Relaxed surfaces of LaIrSi3 (I4mm)

Miller indices refer to the conventional cell with roughly a = 4.3 Å, c = 9.8 Å. A slab's termination, or an adsorbate's site, needn't be the most stable one. Unless it was free, the lattice is the bulk crystal's, which may come from another functional.

A (001) slab (2 Ir, 2 La and 6 Si atoms), relaxed in RPBE with the first 6 atoms held:
10
Lattice="4.3236 0 0 0 4.3236 0 0 0 24.0345" pbc="T T F"
La 0 0 6.733
Si 2.162 2.162 7.39
Si 2.162 0 8.921
Si 0 2.162 8.921
Ir 0 0 9.994
La 2.162 2.162 11.541
Si 0 0 12.407
Si 2.162 0 13.918
Si 0 2.162 13.918
Ir 2.162 2.162 14.85

A (001) slab (2 Ir, 2 La and 6 Si atoms), relaxed in RPBE with the first 6 atoms held:
10
Lattice="4.3236 0 0 0 4.3236 0 0 0 24.0345" pbc="T T F"
Ir 2.162 2.162 6.69
Si 2.162 0 7.621
Si 0 2.162 7.621
Si 0 0 9.134
La 2.162 2.162 9.994
Ir 0 0 11.541
Si 2.162 0 12.573
Si 0 2.162 12.573
Si 2.162 2.162 14.112
La 0 0 14.773

A (001) slab with CH3 added as an adsorbate (1 C, 3 H, 4 Ir, 4 La and 12 Si atoms), relaxed in RPBE with the first 12 atoms held:
24
Lattice="4.3236 4.3236 0 -4.3236 4.3236 0 0 0 24.0345" pbc="T T F"
Ir -2.162 2.162 6.69
Ir 2.162 2.162 6.69
Si 0 2.162 7.621
Si -2.162 4.324 7.621
Si 2.162 4.324 7.621
Si 0 6.485 7.621
Si 0 0 9.134
Si 0 4.324 9.134
La -2.162 2.162 9.994
La 2.162 2.162 9.994
Ir 0 0 11.541
Ir 0 4.324 11.541
Si -0.001 2.162 12.602
Si -2.161 4.319 12.589
Si 2.162 4.326 12.589
Si -0.002 6.486 12.567
Si -2.05 2.159 14.065
Si 2.059 2.158 14.054
La 0.005 4.522 14.883
La 0.004 8.438 14.905
C -0.01 6.589 16.895
H -0.88 7.15 17.302
H 0.909 7.076 17.286
H -0.052 5.629 17.456

A (001) slab with CH3 added as an adsorbate (1 C, 3 H, 4 Ir, 4 La and 12 Si atoms), relaxed in RPBE with the first 12 atoms held:
24
Lattice="4.3236 4.3236 0 -4.3236 4.3236 0 0 0 24.0345" pbc="T T F"
La 0 0 6.733
La 0 4.324 6.733
Si -2.162 2.162 7.39
Si 2.162 2.162 7.39
Si 0 2.162 8.921
Si -2.162 4.324 8.921
Si 2.162 4.324 8.921
Si 0 6.485 8.921
Ir 0 0 9.994
Ir 0 4.324 9.994
La -2.162 2.162 11.541
La 2.162 2.162 11.541
Si -0.011 4.312 12.41
Si 4.306 4.305 12.406
Si 0.068 2.155 13.91
Si 2.168 4.315 13.942
Si -2.171 4.396 13.908
Si -0.014 6.497 13.942
Ir -2.128 2.201 14.777
Ir 2.201 2.207 14.995
C 2.638 2.69 17.018
H 3.405 3.464 17.149
H 1.701 3.027 17.486
H -1.348 6.085 17.504
